Relaxed structures from a DFT study of atomic I adsorbed on Si-terminated NbSi2(10-12)

They can include metastable forms and reference structures, such as a clean host or a free molecule. Learned potentials proposed many of the starting structures, and made any amorphous part.

A slab (INb27Si60), relaxed in rev-vdW-DF2 with the first 45 atoms held:
88
Lattice="14.3393 0 0 -4.658 10.7008 0 0 0 22.5" pbc="T T F"
Si 10.837 1.617 6
Si 6.56 2.243 6.037
Si -0.275 5.184 6
Si 9.787 5.81 6.037
Si 2.952 8.751 6
Si -1.325 9.377 6.037
Si 13.782 0.504 6.487
Si 2.67 4.071 6.487
Si 5.897 7.638 6.487
Nb 8.364 0.541 6.881
Si 4.105 1.081 6.863
Nb 11.592 4.108 6.881
Si 7.332 4.648 6.863
Nb 0.479 7.674 6.881
Si 10.559 8.215 6.863
Nb 0.284 2.986 7.313
Nb 3.511 6.553 7.313
Nb 6.738 10.12 7.313
Nb 1.702 0.082 7.744
Nb 4.929 3.648 7.744
Nb 8.156 7.215 7.744
Si 9.119 3.031 7.763
Si -1.993 6.598 7.763
Si 1.234 10.165 7.763
Si 12.238 1.901 8.138
Si 1.126 5.468 8.138
Si 4.353 9.035 8.138
Si 6.803 2.023 8.588
Si 2.526 2.649 8.626
Si 10.03 5.59 8.588
Si 5.753 6.216 8.626
Si -1.082 9.157 8.588
Si 8.981 9.783 8.626
Si 9.748 0.911 9.076
Si -1.364 4.478 9.076
Si 1.863 8.045 9.076
Nb 4.331 0.947 9.47
Si 0.071 1.487 9.451
Nb 7.558 4.514 9.47
Si 3.298 5.054 9.451
Nb 10.785 8.081 9.47
Si 6.525 8.621 9.451
Nb 10.589 3.393 9.901
Nb -0.523 6.96 9.901
Nb 2.704 10.526 9.901
Nb 12.006 0.495 10.308
Si 5.101 3.437 10.325
Nb 0.897 4.063 10.301
Si 8.313 6.995 10.319
Nb 4.12 7.629 10.304
Si -2.8 10.556 10.334
Si 8.228 2.3 10.71
Si 11.448 5.87 10.707
Si 0.337 9.437 10.707
Si 12.83 3.076 11.183
Si 1.715 6.639 11.169
Si 9.177 9.56 11.235
Si 4.954 10.209 11.18
Si 2.689 2.411 11.285
Si 5.957 6.003 11.25
Si 8.947 4.902 11.704
Si -2.174 8.465 11.704
Si 5.707 1.295 11.754
Nb 0.289 1.383 12.03
Nb 3.522 4.98 12.016
Nb 6.766 8.517 12.033
Si 10.472 1.901 12.214
Si -0.661 5.468 12.215
Si 2.61 9.012 12.176
Nb 3.359 0.183 12.442
Nb 6.618 3.775 12.397
Nb 9.816 7.342 12.401
Si 12.268 0.232 12.947
Nb 7.977 0.885 12.871
Si 1.117 3.81 12.934
Nb 11.197 4.46 12.867
Si 4.395 7.364 12.946
Nb 0.085 8.013 12.858
Si 4.273 2.779 13.12
Si 7.428 6.204 13.207
Si -3.726 9.77 13.201
Si 12.802 2.599 13.582
Si 8.931 3.297 13.595
Si 1.716 6.183 13.575
Si -2.188 6.873 13.606
Si 4.94 9.736 13.581
Si 1.119 10.318 13.601
I 3.39 1.458 15.173

A slab (INb27Si60), relaxed in rev-vdW-DF2 with the first 45 atoms held:
88
Lattice="14.3393 0 0 -4.658 10.7008 0 0 0 22.5" pbc="T T F"
Si 10.837 1.617 6
Si 6.56 2.243 6.037
Si -0.275 5.184 6
Si 9.787 5.81 6.037
Si 2.952 8.751 6
Si -1.325 9.377 6.037
Si 13.782 0.504 6.487
Si 2.67 4.071 6.487
Si 5.897 7.638 6.487
Nb 8.364 0.541 6.881
Si 4.105 1.081 6.863
Nb 11.592 4.108 6.881
Si 7.332 4.648 6.863
Nb 0.479 7.674 6.881
Si 10.559 8.215 6.863
Nb 0.284 2.986 7.313
Nb 3.511 6.553 7.313
Nb 6.738 10.12 7.313
Nb 1.702 0.082 7.744
Nb 4.929 3.648 7.744
Nb 8.156 7.215 7.744
Si 9.119 3.031 7.763
Si -1.993 6.598 7.763
Si 1.234 10.165 7.763
Si 12.238 1.901 8.138
Si 1.126 5.468 8.138
Si 4.353 9.035 8.138
Si 6.803 2.023 8.588
Si 2.526 2.649 8.626
Si 10.03 5.59 8.588
Si 5.753 6.216 8.626
Si -1.082 9.157 8.588
Si 8.981 9.783 8.626
Si 9.748 0.911 9.076
Si -1.364 4.478 9.076
Si 1.863 8.045 9.076
Nb 4.331 0.947 9.47
Si 0.071 1.487 9.451
Nb 7.558 4.514 9.47
Si 3.298 5.054 9.451
Nb 10.785 8.081 9.47
Si 6.525 8.621 9.451
Nb 10.589 3.393 9.901
Nb -0.523 6.96 9.901
Nb 2.704 10.526 9.901
Nb 12.004 0.491 10.309
Si 5.087 3.427 10.317
Nb 0.896 4.062 10.315
Si 8.305 6.987 10.317
Nb 4.119 7.627 10.307
Si -2.801 10.562 10.316
Si 8.218 2.304 10.71
Si 11.45 5.861 10.712
Si 0.334 9.446 10.72
Si 12.838 3.061 11.188
Si 1.725 6.63 11.155
Si 9.182 9.568 11.228
Si 4.953 10.195 11.176
Si 2.724 2.436 11.258
Si 5.955 5.998 11.254
Si 5.713 1.332 11.691
Si 8.927 4.891 11.71
Si -2.163 8.473 11.718
Nb 0.313 1.382 12.033
Nb 3.543 4.946 12.029
Nb 6.769 8.512 12.034
Si 10.456 1.881 12.211
Si -0.634 5.464 12.226
Si 2.567 9.029 12.199
Nb 3.353 0.212 12.396
Nb 6.579 3.769 12.406
Nb 9.783 7.351 12.404
Nb 11.178 4.401 12.846
Si 12.282 0.195 12.949
Nb 7.96 0.872 12.857
Si 4.39 7.365 12.938
Nb 0.099 8.023 12.895
Si 1.16 3.787 12.961
Si 4.216 2.633 13.2
Si 7.43 6.202 13.207
Si -3.744 9.795 13.205
Si 1.771 6.19 13.532
Si -2.296 6.743 13.525
Si 12.767 2.539 13.581
Si 8.909 3.283 13.599
Si 4.935 9.74 13.575
Si 1.032 10.473 13.594
I -1.136 7.822 15.574

A slab (INb27Si60), relaxed in rev-vdW-DF2 with the first 45 atoms held:
88
Lattice="14.3393 0 0 -4.658 10.7008 0 0 0 22.5" pbc="T T F"
Si 10.837 1.617 6
Si 6.56 2.243 6.037
Si -0.275 5.184 6
Si 9.787 5.81 6.037
Si 2.952 8.751 6
Si -1.325 9.377 6.037
Si 13.782 0.504 6.487
Si 2.67 4.071 6.487
Si 5.897 7.638 6.487
Nb 8.364 0.541 6.881
Si 4.105 1.081 6.863
Nb 11.592 4.108 6.881
Si 7.332 4.648 6.863
Nb 0.479 7.674 6.881
Si 10.559 8.215 6.863
Nb 0.284 2.986 7.313
Nb 3.511 6.553 7.313
Nb 6.738 10.12 7.313
Nb 1.702 0.082 7.744
Nb 4.929 3.648 7.744
Nb 8.156 7.215 7.744
Si 9.119 3.031 7.763
Si -1.993 6.598 7.763
Si 1.234 10.165 7.763
Si 12.238 1.901 8.138
Si 1.126 5.468 8.138
Si 4.353 9.035 8.138
Si 6.803 2.023 8.588
Si 2.526 2.649 8.626
Si 10.03 5.59 8.588
Si 5.753 6.216 8.626
Si -1.082 9.157 8.588
Si 8.981 9.783 8.626
Si 9.748 0.911 9.076
Si -1.364 4.478 9.076
Si 1.863 8.045 9.076
Nb 4.331 0.947 9.47
Si 0.071 1.487 9.451
Nb 7.558 4.514 9.47
Si 3.298 5.054 9.451
Nb 10.785 8.081 9.47
Si 6.525 8.621 9.451
Nb 10.589 3.393 9.901
Nb -0.523 6.96 9.901
Nb 2.704 10.526 9.901
Nb 12.006 0.49 10.311
Si 5.078 3.419 10.322
Nb 0.893 4.059 10.31
Si 8.334 7.005 10.338
Nb 4.117 7.633 10.304
Si -2.801 10.566 10.321
Si 8.218 2.305 10.713
Si 11.448 5.863 10.74
Si 0.331 9.441 10.703
Si 12.84 3.059 11.172
Si 5.925 5.985 11.196
Si 1.727 6.635 11.171
Si 4.948 10.197 11.178
Si 2.727 2.432 11.256
Si 9.188 9.551 11.253
Si 5.697 1.327 11.713
Si 8.933 4.897 11.675
Si -2.179 8.472 11.697
Nb 0.308 1.379 12.043
Nb 3.533 4.949 12.036
Nb 6.753 8.518 12.03
Si 10.505 1.861 12.206
Si -0.623 5.439 12.19
Si 2.576 9.026 12.206
Nb 3.352 0.204 12.412
Nb 6.569 3.778 12.408
Nb 9.809 7.319 12.496
Nb 7.954 0.848 12.859
Si 1.171 3.807 12.948
Nb 11.171 4.479 12.915
Si 4.389 7.347 12.937
Nb 0.102 8.033 12.857
Si 12.296 0.205 12.957
Si 4.196 2.639 13.214
Si 7.327 6.234 13.164
Si -3.69 9.789 13.215
Si 8.891 3.183 13.485
Si 12.829 2.628 13.57
Si 1.742 6.208 13.572
Si -2.079 6.873 13.554
Si 4.904 9.704 13.577
Si 1.03 10.433 13.607
I 9.757 5.872 15.143

A slab (INb27Si60), relaxed in rev-vdW-DF2 with the first 45 atoms held:
88
Lattice="14.3393 0 0 -4.658 10.7008 0 0 0 22.5" pbc="T T F"
Si 10.837 1.617 6
Si 6.56 2.243 6.037
Si -0.275 5.184 6
Si 9.787 5.81 6.037
Si 2.952 8.751 6
Si -1.325 9.377 6.037
Si 13.782 0.504 6.487
Si 2.67 4.071 6.487
Si 5.897 7.638 6.487
Nb 8.364 0.541 6.881
Si 4.105 1.081 6.863
Nb 11.592 4.108 6.881
Si 7.332 4.648 6.863
Nb 0.479 7.674 6.881
Si 10.559 8.215 6.863
Nb 0.284 2.986 7.313
Nb 3.511 6.553 7.313
Nb 6.738 10.12 7.313
Nb 1.702 0.082 7.744
Nb 4.929 3.648 7.744
Nb 8.156 7.215 7.744
Si 9.119 3.031 7.763
Si -1.993 6.598 7.763
Si 1.234 10.165 7.763
Si 12.238 1.901 8.138
Si 1.126 5.468 8.138
Si 4.353 9.035 8.138
Si 6.803 2.023 8.588
Si 2.526 2.649 8.626
Si 10.03 5.59 8.588
Si 5.753 6.216 8.626
Si -1.082 9.157 8.588
Si 8.981 9.783 8.626
Si 9.748 0.911 9.076
Si -1.364 4.478 9.076
Si 1.863 8.045 9.076
Nb 4.331 0.947 9.47
Si 0.071 1.487 9.451
Nb 7.558 4.514 9.47
Si 3.298 5.054 9.451
Nb 10.785 8.081 9.47
Si 6.525 8.621 9.451
Nb 10.589 3.393 9.901
Nb -0.523 6.96 9.901
Nb 2.704 10.526 9.901
Nb 12.002 0.499 10.304
Si 5.084 3.432 10.321
Nb 0.894 4.056 10.311
Si 8.306 6.985 10.322
Nb 4.12 7.626 10.31
Si -2.779 10.571 10.338
Si 8.217 2.307 10.703
Si 11.445 5.872 10.714
Si 0.335 9.43 10.74
Si 12.833 3.064 11.178
Si 1.728 6.625 11.173
Si 9.152 9.551 11.195
Si 4.955 10.201 11.171
Si 2.734 2.415 11.252
Si 5.954 5.997 11.256
Si 5.705 1.338 11.698
Si 8.925 4.893 11.714
Si -2.179 8.465 11.675
Nb 0.297 1.384 12.03
Nb 3.536 4.945 12.043
Nb 6.76 8.514 12.036
Si 10.46 1.892 12.204
Si -0.608 5.427 12.204
Si 2.604 9.006 12.188
Nb 6.579 3.77 12.412
Nb 9.795 7.345 12.408
Nb 3.355 0.184 12.497
Si 12.273 0.211 12.938
Nb 7.988 0.898 12.857
Nb 11.182 4.416 12.86
Si 4.398 7.37 12.948
Nb 0.059 8.045 12.915
Si 1.186 3.769 12.957
Si 4.194 2.654 13.215
Si 7.423 6.204 13.215
Si -3.787 9.801 13.164
Si -2.221 6.751 13.484
Si 12.789 2.57 13.576
Si 8.916 3.298 13.607
Si 1.712 6.19 13.57
Si 4.964 9.768 13.572
Si 1.15 10.438 13.555
I -1.351 9.437 15.145

A slab (INb27Si60), relaxed in rev-vdW-DF2 with the first 45 atoms held:
88
Lattice="14.3393 0 0 -4.658 10.7008 0 0 0 22.5" pbc="T T F"
Si 10.837 1.617 6
Si 6.56 2.243 6.037
Si -0.275 5.184 6
Si 9.787 5.81 6.037
Si 2.952 8.751 6
Si -1.325 9.377 6.037
Si 13.782 0.504 6.487
Si 2.67 4.071 6.487
Si 5.897 7.638 6.487
Nb 8.364 0.541 6.881
Si 4.105 1.081 6.863
Nb 11.592 4.108 6.881
Si 7.332 4.648 6.863
Nb 0.479 7.674 6.881
Si 10.559 8.215 6.863
Nb 0.284 2.986 7.313
Nb 3.511 6.553 7.313
Nb 6.738 10.12 7.313
Nb 1.702 0.082 7.744
Nb 4.929 3.648 7.744
Nb 8.156 7.215 7.744
Si 9.119 3.031 7.763
Si -1.993 6.598 7.763
Si 1.234 10.165 7.763
Si 12.238 1.901 8.138
Si 1.126 5.468 8.138
Si 4.353 9.035 8.138
Si 6.803 2.023 8.588
Si 2.526 2.649 8.626
Si 10.03 5.59 8.588
Si 5.753 6.216 8.626
Si -1.082 9.157 8.588
Si 8.981 9.783 8.626
Si 9.748 0.911 9.076
Si -1.364 4.478 9.076
Si 1.863 8.045 9.076
Nb 4.331 0.947 9.47
Si 0.071 1.487 9.451
Nb 7.558 4.514 9.47
Si 3.298 5.054 9.451
Nb 10.785 8.081 9.47
Si 6.525 8.621 9.451
Nb 10.589 3.393 9.901
Nb -0.523 6.96 9.901
Nb 2.704 10.526 9.901
Nb 12.002 0.495 10.307
Si 5.092 3.425 10.324
Si 8.302 6.985 10.321
Nb 4.123 7.629 10.307
Si -2.813 10.551 10.321
Nb 0.903 4.073 10.382
Si 8.216 2.304 10.715
Si 11.419 5.876 10.713
Si 0.331 9.444 10.715
Si 2.79 2.4 11.141
Si 12.852 3.088 11.216
Si 5.965 5.997 11.248
Si 1.76 6.717 11.202
Si 9.176 9.559 11.241
Si 4.951 10.199 11.175
Si 5.714 1.325 11.688
Si 8.92 4.892 11.717
Si -2.192 8.465 11.713
Nb 0.3 1.359 12.04
Nb 3.548 4.942 12.025
Nb 6.764 8.513 12.032
Si 10.456 1.898 12.206
Si -0.764 5.467 12.156
Si 2.572 9.038 12.193
Nb 3.342 0.212 12.404
Nb 6.572 3.769 12.418
Nb 9.789 7.34 12.405
Si 12.257 0.196 12.945
Nb 7.959 0.879 12.872
Nb 11.169 4.444 12.876
Si 4.43 7.32 12.947
Nb 0.057 8.037 12.888
Si 1.565 3.378 13.093
Si 4.159 2.635 13.233
Si 7.412 6.194 13.229
Si -3.708 9.753 13.211
Si 1.363 5.693 13.342
Si 12.715 2.523 13.59
Si 8.897 3.286 13.605
Si -2.252 6.868 13.591
Si 4.937 9.73 13.563
Si 1.016 10.455 13.588
I 1.227 7.242 15.492
